Relaxed point defects in Li10ZnGeSi4Te4Se12 (C2)

Each is one defect in a periodic cell, named by the atoms that it adds and removes. Nearby atoms may have rearranged, and its site needn't be the most stable one. Unless it was free, the lattice is the bulk crystal's, which may come from another functional.

Te in place of one Li atom (Ge3Li29Se36Si12Te13Zn3, charge -1), relaxed in r2SCAN+rVV10:
96
Lattice="6.4055 -8.8722 0.0116 6.4055 8.8722 0.0116 -2.8216 0 20.2806" pbc="T T T"
Ge 6.693 -2.869 0.124
Ge 6.403 8.646 0.158
Se 7.804 1.116 0.406
Se 8.38 -4.346 0.705
Se 1.89 -1.454 0.677
Li 10.197 -2.81 1.418
Li 3.763 0.076 1.359
Te 5.878 4.337 1.979
Te 5.722 -7.446 2.123
Te 6.006 -1.382 2.237
Li 7.908 -5.766 2.714
Li 8.105 5.966 2.707
Li 8.249 0.333 2.774
Se 3.664 -4.392 3.252
Se 3.437 1.556 3.368
Se 9.919 -1.451 3.466
Si 5.248 2.743 3.901
Si 5.337 -3.176 3.984
Si 11.771 -0.298 3.977
Se 7.125 1.698 4.547
Se 7.188 -4.28 4.601
Se 0.783 -1.443 4.561
Li 9.021 3.287 5.166
Li 2.549 0.211 5.275
Li 8.95 -2.704 5.351
Te 4.656 -7.518 5.84
Te 4.612 4.338 5.845
Te 4.661 -1.554 5.893
Li 6.637 -5.704 6.508
Li 6.655 0.261 6.481
Li 6.635 6.097 6.541
Se 2.093 -4.258 7.221
Se 8.449 -1.243 7.301
Se 2.052 1.66 7.269
Si 3.884 -3.063 7.812
Si 10.287 -0.086 7.822
Si 3.87 2.844 7.8
Se 5.667 -4.377 8.383
Se 5.655 1.538 8.373
Se 5.653 7.458 8.384
Li 7.658 2.988 8.945
Li 7.652 -2.935 8.967
Li 1.244 0.017 8.988
Se 3.19 -1.576 9.424
Se 9.62 1.422 9.415
Se 3.192 4.355 9.395
Zn 5.015 -5.965 10.171
Zn 4.997 -0.062 10.153
Zn 4.978 5.875 10.163
Se 6.801 -1.56 10.921
Se 6.789 4.382 10.899
Se 0.396 1.394 10.96
Li 8.751 0.029 11.337
Li 2.349 -2.946 11.398
Li 2.363 2.978 11.37
Se 4.358 1.533 11.949
Se 4.352 -4.394 11.961
Se 4.322 7.461 11.967
Si 6.129 -3.074 12.515
Si -0.296 -0.116 12.548
Si 6.131 2.87 12.496
Se 7.983 1.73 13.007
Se 1.503 -1.311 13.112
Se 1.551 4.639 13.062
Li 3.364 0.187 13.801
Li 3.391 -5.674 13.86
Li 3.336 6.17 13.851
Te 5.321 4.35 14.44
Te 5.359 -7.509 14.531
Te 5.378 -1.587 14.451
Li 7.497 0.187 14.9
Li 1.055 3.173 15.042
Li 0.998 -2.707 15.136
Se 2.865 -4.264 15.779
Se 2.815 1.53 15.77
Se 9.268 -1.341 15.856
Si 4.648 2.692 16.305
Si 4.712 -3.157 16.41
Si -1.702 -0.227 16.465
Se 6.507 1.55 16.7
Se 6.505 -4.388 16.922
Se 0.054 -1.453 17.071
Li 1.864 -5.749 17.657
Li 8.226 -2.711 17.68
Li 2.039 0.061 17.719
Te 3.897 4.304 18.189
Te 4.488 -1.352 18.259
Te 4.045 -7.444 18.356
Li 6.764 0.593 18.974
Li -0.322 3.204 18.972
Li -0.419 -2.975 19.087
Se 2.007 -3.71 19.261
Se 1.342 1.508 19.653
Se 8.081 -1.396 19.798
Ge 3.285 2.636 20.197
Te 6.984 3.197 20.238

Te in place of one Li atom (Ge3Li29Se36Si12Te13Zn3, charge -3), loosely relaxed in r2SCAN+rVV10:
96
Lattice="6.4055 -8.8722 0.0116 6.4055 8.8722 0.0116 -2.8216 0 20.2806" pbc="T T T"
Ge 6.466 -3.06 0.043
Se 6.842 1.314 0.061
Ge 6.438 8.524 0.072
Se 8.438 -4.216 0.567
Se 1.879 -1.617 0.646
Te 9.217 2.073 0.613
Li 3.649 0.067 1.402
Li 10.256 -2.807 1.539
Te 5.995 -7.416 1.983
Te 5.939 -1.418 2.128
Te 5.912 4.483 2.411
Li 8.049 0.512 2.499
Li 8.149 -5.65 2.589
Li 1.723 -2.853 2.836
Se 3.684 -4.428 3.29
Se 9.838 -1.173 3.376
Se 3.476 1.59 3.447
Si 5.374 -3.17 3.905
Si 11.729 -0.111 3.896
Si 5.301 2.76 4.017
Se 7.247 -4.253 4.537
Se 0.743 -1.224 4.557
Se 7.122 1.58 4.597
Li 8.933 3.254 5.127
Li 9.054 -2.652 5.208
Li 2.564 0.319 5.343
Te 4.653 -7.4 5.839
Te 4.665 -1.56 5.857
Te 4.623 4.315 5.973
Li 6.631 6.151 6.435
Li 6.697 -5.651 6.464
Li 6.655 0.198 6.53
Se 2.091 -4.206 7.17
Se 8.526 -1.268 7.258
Se 2.04 1.711 7.372
Si 3.903 -3.043 7.771
Si 10.336 -0.059 7.768
Si 3.868 2.885 7.91
Se 5.699 7.482 8.344
Se 5.681 -4.365 8.363
Se 5.66 1.529 8.395
Li 7.697 2.972 8.837
Li 7.7 -2.94 8.944
Li 1.283 -0.001 9.01
Se 3.227 -1.584 9.423
Se 9.649 1.422 9.391
Se 3.212 4.378 9.539
Zn 5.05 5.903 10.145
Zn 5.035 -5.948 10.163
Zn 5.04 -0.082 10.159
Se 6.879 4.379 10.78
Se 6.85 -1.58 10.918
Se 0.433 1.416 10.939
Li 8.813 0.001 11.315
Li 2.393 -2.95 11.384
Li 2.405 2.95 11.458
Se 4.437 1.517 11.944
Se 4.396 -4.391 11.992
Se 4.402 7.471 11.958
Si 6.225 2.885 12.414
Si 6.178 -3.063 12.547
Si -0.236 -0.082 12.549
Se 8.064 1.722 12.95
Se 1.581 -1.275 13.079
Se 1.587 4.639 13.111
Li 3.435 0.214 13.826
Li 3.472 6.098 13.827
Li 3.399 -5.663 13.921
Te 5.475 4.306 14.364
Te 5.409 -1.592 14.477
Te -0.979 1.403 14.501
Li 7.525 0.276 14.935
Li 1.084 -2.713 15.108
Li 1.124 3.205 15.121
Se 9.315 -1.311 15.702
Se 2.931 1.601 15.749
Se 2.898 -4.303 15.907
Si 4.78 2.751 16.325
Si -1.677 -0.222 16.413
Si 4.752 -3.154 16.469
Se 6.596 1.543 16.814
Se 6.561 -4.352 16.983
Se 0.163 -1.343 16.965
Li 2.097 6.077 17.563
Li 2.011 0.291 17.727
Li 1.742 -5.627 17.829
Te 4.255 4.449 17.99
Te 4.262 -1.393 18.23
Te 3.875 -7.531 18.271
Li 5.841 -5.741 18.931
Li -0.065 -2.923 18.995
Li 6.523 0.184 18.988
Se 0.903 1.343 19.62
Se 8.165 -1.613 19.774
Se 1.765 -4.407 19.997
Ge 2.462 3.213 20.042

Te in place of one Li atom (Ge3Li29Se36Si12Te13Zn3, charge +2, atomic moments summing to 0.6 μB), loosely relaxed in r2SCAN+rVV10:
96
Lattice="6.4055 -8.8722 0.0116 6.4055 8.8722 0.0116 -2.8216 0 20.2806" pbc="T T T"
Ge 6.602 -3.089 0.056
Se 8.109 1.259 0.498
Se 8.361 -4.433 0.649
Se 1.869 -1.4 0.648
Te 9.62 3.491 1.162
Li 3.65 0.191 1.322
Li 10.138 -2.804 1.352
Te 5.751 -7.462 1.992
Te 5.805 -1.498 2
Te 5.801 4.3 1.969
Li 7.928 -5.77 2.702
Li 7.788 6.167 2.672
Li 7.974 0.105 2.76
Se 9.797 -1.456 3.388
Se 3.377 1.527 3.363
Se 3.339 -4.103 3.576
Si 5.181 2.714 3.926
Si 5.329 -3.048 4.001
Si 11.551 -0.214 3.967
Se 7.081 -4.29 4.507
Se 0.626 -1.267 4.485
Se 7.051 1.609 4.469
Li 8.911 -2.73 5.349
Li 2.462 0.268 5.306
Li 8.841 3.112 5.362
Te 4.592 4.327 5.825
Te 4.599 -1.508 5.882
Te 10.962 1.399 5.852
Li 6.589 -5.682 6.505
Li 6.648 0.283 6.509
Li 6.576 6.176 6.478
Se 2.015 -4.182 7.213
Se 8.411 -1.257 7.279
Se 2.007 1.704 7.264
Si 3.848 -3.062 7.833
Si 10.232 -0.099 7.845
Si 3.84 2.852 7.822
Se 5.626 -4.369 8.369
Se 5.627 1.551 8.363
Se 5.623 7.479 8.354
Li 7.62 3.013 8.947
Li 7.624 -2.931 8.988
Li 1.215 0.03 8.968
Se 3.19 -1.535 9.392
Se 9.584 1.438 9.403
Se 3.198 4.387 9.386
Zn 4.991 -5.966 10.19
Zn 5.002 -0.047 10.173
Zn 5.005 5.877 10.163
Se 6.811 -1.53 10.933
Se 0.405 1.43 10.914
Se 6.818 4.395 10.913
Li 2.386 2.98 11.347
Li 2.384 -2.934 11.36
Li 8.789 0.025 11.362
Se 4.375 -4.367 11.986
Se 4.389 1.554 11.967
Se 4.379 7.466 11.966
Si 6.174 -3.068 12.504
Si -0.238 -0.099 12.49
Si 6.183 2.859 12.488
Se 1.596 -1.246 13.04
Se 8.022 1.72 13.038
Se 1.597 4.653 13.046
Li 3.418 0.233 13.829
Li 3.423 6.135 13.833
Li 3.408 -5.664 13.877
Te 5.432 -1.582 14.481
Te -0.972 1.385 14.474
Te 5.448 4.333 14.483
Li 1.136 -2.712 14.988
Li 7.548 0.222 14.959
Li 1.134 3.196 15.005
Se 9.336 -1.335 15.812
Se 2.946 1.62 15.813
Se 2.943 -4.257 15.868
Si -1.621 -0.235 16.344
Si 4.832 -3.183 16.383
Si 4.813 2.705 16.352
Se 0.168 -1.446 16.91
Se 6.611 1.497 16.898
Se 6.624 -4.374 16.952
Li 2.084 -5.889 17.516
Li 2.02 0.122 17.562
Li 2.097 6.049 17.589
Te 4.201 -7.473 18.297
Te 4.232 -1.509 18.292
Te 4.247 4.323 18.312
Li 6.429 0.072 18.871
Li -0.139 3.131 18.944
Li -0.19 -2.669 18.984
Se 1.801 -4.217 19.5
Se 1.574 1.451 19.629
Se 8.12 -1.522 19.698
Ge 3.433 2.669 20.199
Ge 3.558 8.622 20.246

Te in place of one Li atom (Ge3Li29Se36Si12Te13Zn3, charge -2, atomic moments summing to 0.6 μB), loosely relaxed in r2SCAN+rVV10:
96
Lattice="6.4055 -8.8722 0.0116 6.4055 8.8722 0.0116 -2.8216 0 20.2806" pbc="T T T"
Ge 6.441 -3.02 0.032
Se 7.072 1.143 0.105
Ge 6.488 8.538 0.079
Se 8.381 -4.186 0.595
Se 1.992 -1.52 0.623
Te 9.42 1.935 0.752
Li 3.714 0.19 1.35
Li 10.157 -2.731 1.509
Te 6.01 -7.403 1.998
Te 5.903 -1.415 2.141
Te 5.795 4.461 2.238
Li 8.13 -5.599 2.631
Li 8.066 0.45 2.577
Li 8.094 5.984 2.717
Se 3.615 -4.434 3.295
Se 9.834 -1.215 3.421
Se 3.444 1.597 3.438
Si 5.298 -3.176 3.918
Si 11.733 -0.151 3.899
Si 5.261 2.776 3.994
Se 7.185 -4.241 4.544
Se 0.721 -1.329 4.513
Se 7.114 1.652 4.569
Li 8.964 3.26 5.185
Li 8.988 -2.655 5.256
Li 2.524 0.258 5.311
Te 4.669 -7.426 5.83
Te 4.653 -1.542 5.866
Te 4.606 4.348 5.935
Li 6.685 -5.647 6.48
Li 6.653 0.234 6.495
Li 6.636 6.148 6.475
Se 2.084 -4.21 7.211
Se 8.5 -1.24 7.274
Se 2.046 1.7 7.331
Si 3.896 -3.038 7.789
Si 10.327 -0.058 7.784
Si 3.87 2.875 7.873
Se 5.674 -4.362 8.372
Se 5.661 1.539 8.384
Se 5.687 7.481 8.358
Li 7.689 -2.934 8.941
Li 7.687 2.976 8.884
Li 1.278 0.013 9
Se 3.224 -1.57 9.431
Se 9.646 1.426 9.401
Se 3.209 4.374 9.491
Zn 5.039 5.888 10.147
Zn 5.033 -5.949 10.168
Zn 5.041 -0.069 10.158
Se 6.862 4.374 10.831
Se 6.848 -1.573 10.913
Se 0.43 1.412 10.942
Li 8.802 0.012 11.328
Li 2.392 -2.949 11.388
Li 2.399 2.962 11.422
Se 4.418 1.529 11.943
Se 4.392 7.469 11.949
Se 4.391 -4.389 11.985
Si 6.204 2.875 12.448
Si 6.175 -3.062 12.528
Si -0.241 -0.094 12.539
Se 8.032 1.705 12.988
Se 1.572 -1.282 13.082
Se 1.584 4.641 13.087
Li 3.417 0.219 13.818
Li 3.448 6.112 13.808
Li 3.406 -5.687 13.892
Te 5.443 4.318 14.398
Te 5.407 -1.58 14.459
Te -0.975 1.388 14.504
Li 7.507 0.288 14.992
Li 1.077 -2.708 15.102
Li 1.127 3.194 15.088
Se 9.315 -1.313 15.709
Se 2.925 1.587 15.773
Se 2.883 -4.312 15.857
Si 4.767 2.739 16.338
Si 4.736 -3.167 16.409
Si -1.668 -0.233 16.41
Se 6.543 -4.359 16.941
Se 6.6 1.587 16.881
Se 0.144 -1.39 16.997
Li 2.025 6.103 17.529
Li 1.983 0.263 17.731
Li 1.835 -5.602 17.798
Te 4.163 4.446 18.056
Te 4.274 -1.409 18.195
Te 3.916 -7.528 18.278
Li 5.795 -5.627 18.922
Li -0.091 -2.962 19.027
Li 6.573 0.135 18.993
Se 1.004 1.588 19.594
Se 8.248 -1.648 19.774
Se 1.794 -4.383 19.959
Ge 2.829 3.032 20.089

Te in place of one Zn atom (Ge3Li30Se36Si12Te13Zn2, charge +2), loosely relaxed in r2SCAN+rVV10:
96
Lattice="6.4055 -8.8722 0.0116 6.4055 8.8722 0.0116 -2.8216 0 20.2806" pbc="T T T"
Ge 6.405 8.612 0.013
Se 8.285 -4.42 0.635
Se 1.88 -1.453 0.626
Se 8.287 1.503 0.63
Li 10.06 -2.795 1.277
Li 3.651 0.172 1.272
Li 10.059 3.124 1.289
Te 5.774 -7.448 1.972
Te 5.761 -1.534 1.957
Te 5.754 4.375 1.973
Li 7.911 -5.754 2.689
Li 7.904 0.157 2.669
Li 7.886 6.069 2.671
Se 3.347 -4.368 3.328
Se 9.77 -1.416 3.324
Se 3.369 1.53 3.333
Si 5.143 -3.161 3.832
Si 11.583 -0.234 3.839
Si 5.168 2.736 3.861
Se 6.979 -4.256 4.485
Se 0.608 -1.318 4.475
Se 7.024 1.651 4.473
Li 8.826 -2.731 5.187
Li 2.334 0.339 5.234
Li 8.805 3.242 5.236
Te 4.496 -1.481 5.724
Te 10.903 1.372 5.769
Te 4.499 4.339 5.785
Li 6.528 -5.741 6.359
Li 6.542 0.258 6.407
Li 6.518 6.105 6.392
Se 8.353 -1.274 7.218
Se 8.379 4.688 7.249
Se 1.927 1.735 7.281
Si 10.258 -0.206 7.643
Si 3.709 -2.877 7.688
Si 3.792 2.88 7.761
Se 5.62 -4.122 8.118
Se 5.578 1.557 8.3
Se 5.611 7.422 8.316
Li 1.206 -0.027 8.858
Li 7.529 3.021 8.913
Li 7.707 -2.89 8.997
Se 9.453 1.252 9.29
Se 3.179 -1.483 9.406
Se 3.175 4.372 9.399
Te 5.016 -5.902 10.148
Zn 4.995 0.035 10.151
Zn 4.993 5.842 10.153
Se 6.812 -1.488 10.892
Se 6.811 4.367 10.899
Se 0.553 1.229 11.034
Li 2.28 -2.895 11.291
Li 8.788 -0.032 11.45
Li 2.467 3.014 11.382
Se 4.412 1.552 12.004
Se 4.381 7.413 11.995
Se 4.361 -4.138 12.17
Si 6.197 2.877 12.539
Si 6.277 -2.889 12.603
Si -0.255 -0.228 12.669
Se 8.059 1.73 13.023
Se 1.605 4.677 13.045
Se 1.641 -1.313 13.1
Li 3.467 -5.757 13.942
Li 3.438 0.249 13.892
Li 3.465 6.097 13.915
Te -0.911 1.356 14.537
Te 5.488 4.334 14.518
Te 5.485 -1.498 14.569
Li 1.163 -2.749 15.135
Li 7.649 0.331 15.066
Li 1.182 3.235 15.065
Se 3.015 -4.275 15.82
Se 9.377 -1.323 15.831
Se 2.963 1.645 15.827
Si 4.819 2.729 16.438
Si 4.847 -3.173 16.469
Si -1.596 -0.241 16.469
Se 6.648 -4.371 16.975
Se 0.216 -1.423 16.987
Se 6.617 1.522 16.967
Li 2.074 -5.763 17.62
Li 2.084 0.154 17.634
Li 2.104 6.069 17.639
Te 4.215 -7.451 18.334
Te 4.229 -1.537 18.338
Te 4.236 4.371 18.324
Li -0.075 -2.798 19.034
Li 6.337 0.17 19.032
Li -0.071 3.123 19.015
Se 1.702 -4.42 19.669
Se 8.107 -1.453 19.683
Se 1.701 1.502 19.672
Ge 3.584 -3.227 20.289
Ge 3.583 2.696 20.29

Te in place of one Zn atom (Ge3Li30Se36Si12Te13Zn2, charge +1, atomic moments summing to 0.6 μB), loosely relaxed in r2SCAN+rVV10:
96
Lattice="6.4055 -8.8722 0.0116 6.4055 8.8722 0.0116 -2.8216 0 20.2806" pbc="T T T"
Ge 6.403 -3.216 0.01
Ge 6.403 8.627 0.015
Se 8.276 -4.418 0.643
Se 1.87 -1.443 0.646
Se 8.277 1.497 0.649
Li 10.075 -2.808 1.239
Li 3.655 0.177 1.257
Li 10.049 3.131 1.283
Te 5.753 -7.441 1.963
Te 5.745 -1.543 1.966
Te 5.747 4.366 1.972
Li 7.865 -5.731 2.698
Li 7.867 0.168 2.694
Li 7.85 6.071 2.673
Se 3.286 -4.369 3.313
Se 9.74 -1.416 3.254
Se 3.333 1.561 3.287
Si 5.075 -3.161 3.846
Si 11.541 -0.233 3.818
Si 5.137 2.736 3.869
Se 0.566 -1.316 4.45
Se 6.879 -4.301 4.503
Se 6.984 1.647 4.496
Li 8.783 -2.792 5.072
Li 2.273 0.376 5.186
Li 8.78 3.25 5.262
Te 4.401 -1.444 5.681
Te 10.863 1.335 5.747
Te 4.452 4.344 5.766
Li 6.512 0.194 6.42
Li 6.454 6.121 6.369
Li 6.418 -5.686 6.47
Se 8.318 -1.416 7.096
Se 1.886 1.749 7.25
Se 8.303 4.743 7.234
Si 10.173 -0.287 7.59
Si 3.636 -2.818 7.685
Si 3.753 2.879 7.759
Se 5.478 -4.071 8.172
Se 5.554 1.568 8.286
Se 5.563 7.396 8.296
Li 1.105 0.037 8.895
Li 7.557 3.001 8.888
Li 7.626 -2.904 8.986
Se 9.451 1.207 9.182
Se 3.114 -1.407 9.4
Se 3.148 4.361 9.405
Zn 4.996 0.037 10.15
Te 5.017 -5.966 10.161
Zn 4.994 5.815 10.151
Se 6.875 -1.414 10.898
Se 6.839 4.357 10.893
Se 0.554 1.185 11.139
Li 2.356 -2.902 11.304
Li 8.889 0.032 11.406
Li 2.44 2.995 11.407
Se 4.439 1.564 12.016
Se 4.428 7.387 12.013
Se 4.499 -4.074 12.132
Si 6.24 2.875 12.543
Si 6.351 -2.827 12.611
Si -0.176 -0.308 12.723
Se 8.106 1.744 13.05
Se 1.682 4.733 13.06
Se 1.675 -1.442 13.218
Li 3.574 -5.696 13.838
Li 3.473 0.187 13.877
Li 3.528 6.112 13.938
Te 5.536 4.343 14.533
Te 5.585 -1.45 14.612
Te -0.871 1.326 14.555
Li 1.208 3.247 15.041
Li 7.715 0.369 15.113
Li 1.207 -2.808 15.246
Se 3.114 -4.314 15.808
Se 3.003 1.641 15.802
Se 9.419 -1.322 15.857
Si 4.853 2.728 16.426
Si 4.917 -3.167 16.455
Si -1.553 -0.24 16.483
Se 6.707 -4.373 16.993
Se 6.655 1.551 17.011
Se 0.244 -1.424 17.057
Li 2.121 -5.74 17.612
Li 2.12 0.164 17.606
Li 2.139 6.069 17.638
Te 4.235 -7.449 18.34
Te 4.245 -1.546 18.332
Te 4.245 4.361 18.323
Li 6.332 0.174 19.046
Li -0.064 3.128 19.023
Li -0.092 -2.811 19.073
Se 1.709 -4.42 19.66
Se 8.116 -1.445 19.663
Se 1.711 1.495 19.651
Ge 3.583 2.697 20.289

Te in place of one Si atom (Ge3Li30Se36Si11Te13Zn3, charge +2), relaxed in r2SCAN+rVV10:
96
Lattice="6.4055 -8.8722 0.0116 6.4055 8.8722 0.0116 -2.8216 0 20.2806" pbc="T T T"
Se 8.31 -4.456 0.621
Se 1.865 -1.474 0.635
Se 8.334 1.549 0.641
Li 3.69 0.092 1.103
Li 9.996 -2.737 1.258
Li 10.097 3.198 1.287
Te 5.888 -1.456 1.656
Te 5.756 -7.465 1.995
Te 5.618 4.258 1.983
Li 7.708 6.037 2.598
Li 7.461 -5.386 2.721
Li 7.928 0.213 2.677
Se 3.337 -4.153 3.232
Se 9.703 -1.418 3.316
Se 3.808 1.124 3.504
Si 5.088 -2.837 3.6
Si 11.502 -0.238 3.868
Si 5.454 2.722 3.994
Se 0.518 -1.384 4.428
Se 6.793 -3.894 4.619
Se 7.353 1.761 4.579
Li 1.835 0.561 5.141
Te 4.389 -0.832 5.152
Li 9.1 3.42 5.25
Li 8.887 -2.643 5.266
Te 10.952 1.363 5.822
Te 4.525 4.259 5.818
Li 6.449 -5.595 6.384
Li 6.65 0.309 6.439
Li 6.444 6.189 6.45
Se 8.37 -1.273 7.257
Se 1.845 1.777 7.281
Se 8.284 4.665 7.272
Te 3.898 -2.869 7.846
Si 10.191 -0.1 7.826
Si 3.762 2.816 7.829
Se 5.458 1.391 8.36
Se 5.562 7.455 8.362
Se 5.707 -4.529 8.495
Li 7.667 -2.948 8.986
Li 1.15 0.01 8.954
Li 7.486 2.848 8.978
Se 9.543 1.409 9.415
Se 3.187 4.352 9.408
Se 2.984 -1.577 9.876
Zn 4.99 5.864 10.206
Zn 4.963 -6.086 10.308
Zn 4.902 -0.036 10.35
Se 6.754 -1.553 10.87
Se 0.418 1.371 10.931
Se 6.774 4.319 10.895
Li 8.754 -0.043 11.371
Li 2.361 2.951 11.365
Li 2.3 -3.236 11.688
Se 4.388 7.442 12.006
Se 4.436 -4.451 12.055
Se 4.347 1.577 12.08
Si 6.209 -3.074 12.508
Si -0.226 -0.13 12.533
Si 6.179 2.849 12.557
Se 1.659 -1.245 13.018
Se 8.024 1.683 13.031
Se 1.673 4.69 12.99
Li 3.473 -5.796 13.92
Li 3.472 0.194 13.944
Li 3.483 6.118 13.908
Te 5.521 -1.58 14.461
Te -0.876 1.357 14.511
Te 5.517 4.353 14.525
Li 1.218 -2.687 15.043
Li 7.614 0.253 15.042
Li 1.229 3.22 14.966
Se 3.01 -4.282 15.783
Se 9.412 -1.322 15.845
Se 2.993 1.658 15.838
Si 4.891 -3.215 16.334
Si -1.534 -0.252 16.412
Si 4.861 2.729 16.421
Se 6.672 -4.419 16.91
Se 0.257 -1.456 16.971
Se 6.642 1.505 16.962
Li 2.116 -5.801 17.548
Li 2.141 0.107 17.587
Li 2.102 6.05 17.603
Te 4.326 -1.565 18.219
Te 4.275 -7.457 18.305
Te 4.262 4.385 18.322
Li -0.038 -2.799 19.025
Li 6.373 0.185 19.034
Li -0.036 3.135 18.965
Se 1.741 -4.453 19.603
Se 1.725 1.51 19.602
Se 8.136 -1.46 19.678
Ge 3.653 -3.262 20.104
Ge 3.618 2.683 20.235
Ge 3.609 8.629 20.25

Te in place of one Si atom (Ge3Li30Se36Si11Te13Zn3, charge +1, atomic moments summing to 0.6 μB), relaxed in r2SCAN+rVV10:
96
Lattice="6.4055 -8.8722 0.0116 6.4055 8.8722 0.0116 -2.8216 0 20.2806" pbc="T T T"
Ge 6.41 8.644 0.016
Se 8.296 -4.452 0.612
Se 1.885 -1.42 0.644
Se 8.292 1.526 0.627
Li 3.664 0.208 1.203
Li 10.018 -2.774 1.275
Li 10.083 3.147 1.255
Te 5.797 -1.508 1.77
Te 5.76 -7.432 2.002
Te 5.728 4.389 1.963
Li 7.899 -5.703 2.74
Li 7.855 0.201 2.667
Li 7.85 6.079 2.65
Se 3.35 -4.308 3.26
Se 9.688 -1.391 3.308
Se 3.487 1.493 3.355
Si 5.133 -3.042 3.685
Si 11.49 -0.213 3.866
Si 5.258 2.78 3.901
Se 0.52 -1.337 4.436
Se 6.931 -4.115 4.491
Se 7.135 1.742 4.502
Li 2.084 0.443 5.175
Li 8.934 3.315 5.237
Li 8.839 -2.656 5.255
Te 4.427 -1.169 5.29
Te 10.9 1.382 5.814
Te 4.535 4.346 5.819
Li 6.511 -5.683 6.327
Li 6.564 0.248 6.37
Li 6.479 6.218 6.445
Se 8.345 -1.261 7.26
Se 1.919 1.759 7.274
Se 8.291 4.675 7.27
Te 3.946 -2.903 7.843
Si 10.179 -0.1 7.804
Si 3.806 2.859 7.797
Se 5.533 1.46 8.319
Se 5.562 7.471 8.351
Se 5.805 -4.626 8.452
Li 1.114 0.063 8.932
Li 7.684 -2.974 8.977
Li 7.55 2.886 8.988
Se 9.563 1.4 9.422
Se 3.227 4.365 9.414
Se 2.992 -1.442 9.784
Zn 5.022 5.879 10.201
Zn 5.012 -6.104 10.275
Zn 4.942 0.023 10.272
Se 6.755 -1.547 10.855
Se 6.821 4.353 10.913
Se 0.448 1.351 10.979
Li 8.757 -0.038 11.371
Li 2.377 2.971 11.352
Li 2.341 -3.082 11.598
Se 4.418 -4.421 11.983
Se 4.378 1.601 12.047
Se 4.392 7.443 12.01
Si 6.189 -3.063 12.492
Si -0.22 -0.145 12.58
Si 6.202 2.872 12.557
Se 1.639 4.682 12.998
Se 1.621 -1.28 13.144
Se 8.025 1.681 13.052
Li 3.472 -5.755 13.861
Li 3.466 0.211 13.898
Li 3.461 6.115 13.894
Te 5.492 -1.584 14.464
Te -0.913 1.367 14.525
Te 5.506 4.361 14.528
Li 1.199 3.217 14.987
Li 1.192 -2.73 15.141
Li 7.592 0.241 15.055
Se 3.024 -4.315 15.787
Se 9.402 -1.332 15.846
Se 2.99 1.653 15.819
Si 4.875 -3.208 16.363
Si -1.564 -0.235 16.436
Si 4.846 2.735 16.42
Se 6.678 -4.388 16.924
Se 0.238 -1.416 17.01
Se 6.632 1.518 16.962
Li 2.098 -5.788 17.574
Li 2.132 0.141 17.602
Li 2.1 6.072 17.634
Te 4.286 -1.567 18.247
Te 4.232 -7.451 18.321
Te 4.252 4.389 18.316
Li 6.342 0.177 19.026
Li -0.062 3.135 18.962
Li -0.064 -2.78 19.052
Se 1.718 -4.432 19.607
Se 1.719 1.527 19.62
Se 8.119 -1.443 19.696
Ge 3.624 -3.248 20.174
Ge 3.595 2.72 20.265

Te in place of one Ge atom (Ge2Li30Se36Si12Te13Zn3, charge +2), loosely relaxed in r2SCAN+rVV10:
96
Lattice="6.4055 -8.8722 0.0116 6.4055 8.8722 0.0116 -2.8216 0 20.2806" pbc="T T T"
Se 8.456 -4.517 0.485
Se 1.878 -1.401 0.625
Se 8.34 1.54 0.707
Li 3.049 0.706 1.074
Li 10.11 -2.773 1.338
Li 10.099 3.208 1.403
Te 5.777 -7.473 1.964
Te 5.718 4.272 1.994
Te 5.284 -0.874 2.401
Li 7.601 -5.517 2.615
Li 7.789 6.084 2.621
Li 7.906 0.247 2.789
Se 9.751 -1.363 3.312
Se 3.321 -4.175 3.368
Se 3.87 1.066 3.478
Si 11.563 -0.204 3.92
Si 5.486 2.69 3.996
Si 4.968 -2.865 4.091
Se 6.929 -3.93 4.356
Se 0.561 -1.387 4.446
Se 7.352 1.738 4.668
Li 8.866 -2.598 5.244
Li 2.316 0.096 5.421
Li 9.079 3.384 5.392
Te 4.425 4.228 5.71
Te 4.614 -7.477 5.829
Te 4.456 -1.485 6.133
Li 6.579 -5.511 6.346
Li 6.487 6.068 6.434
Li 6.625 0.242 6.524
Se 1.893 1.742 7.214
Se 8.426 -1.269 7.259
Se 8.334 4.668 7.36
Si 10.257 -0.119 7.82
Si 3.777 2.806 7.8
Si 3.748 -3.083 7.991
Se 5.625 7.422 8.323
Se 5.569 -4.407 8.357
Se 5.557 1.517 8.359
Li 7.592 -2.968 8.922
Li 1.198 -0.001 8.932
Li 7.591 2.92 8.996
Se 3.179 4.371 9.341
Se 9.601 1.39 9.398
Se 3.116 -1.56 9.571
Zn 5.024 -6.026 10.169
Zn 4.965 -0.066 10.215
Zn 5.006 5.845 10.151
Se 6.819 -1.544 10.859
Se 0.43 1.372 10.911
Se 6.808 4.352 10.927
Li 2.391 2.949 11.303
Li 8.796 -0.012 11.358
Li 2.357 -3.006 11.485
Se 4.415 -4.414 11.956
Se 4.382 1.547 11.989
Se 4.387 7.43 11.956
Si 6.207 -3.09 12.431
Si -0.231 -0.138 12.501
Si 6.187 2.836 12.52
Se 8.03 1.686 13.039
Se 1.652 4.662 12.96
Se 1.593 -1.272 13.103
Li 3.435 -5.702 13.837
Li 3.423 0.214 13.839
Li 3.464 6.106 13.837
Te 5.483 -1.578 14.386
Te -0.959 1.372 14.465
Te 5.49 4.324 14.516
Li 1.155 3.185 14.899
Li 7.591 0.199 14.984
Li 1.152 -2.719 15.063
Se 3.004 -4.281 15.809
Se 9.389 -1.361 15.814
Se 2.926 1.639 15.787
Si 4.913 -3.227 16.251
Si -1.578 -0.245 16.354
Si 4.806 2.686 16.361
Se 6.709 -4.388 16.858
Se 6.544 1.391 16.921
Se 0.214 -1.427 16.969
Li 2.024 -5.923 17.446
Li 2.084 0.127 17.542
Li 2.138 6.042 17.585
Te 4.382 -1.476 18.113
Te 4.2 -7.48 18.278
Te 4.29 4.336 18.298
Li 0.019 2.994 18.767
Li -0.121 -2.741 19.009
Li 6.428 0.218 19.127
Se 1.67 -4.474 19.564
Se 1.792 1.433 19.642
Se 8.102 -1.525 19.669
Ge 3.554 8.598 20.234
Te 3.608 -3.083 20.289
Ge 3.642 2.698 20.263
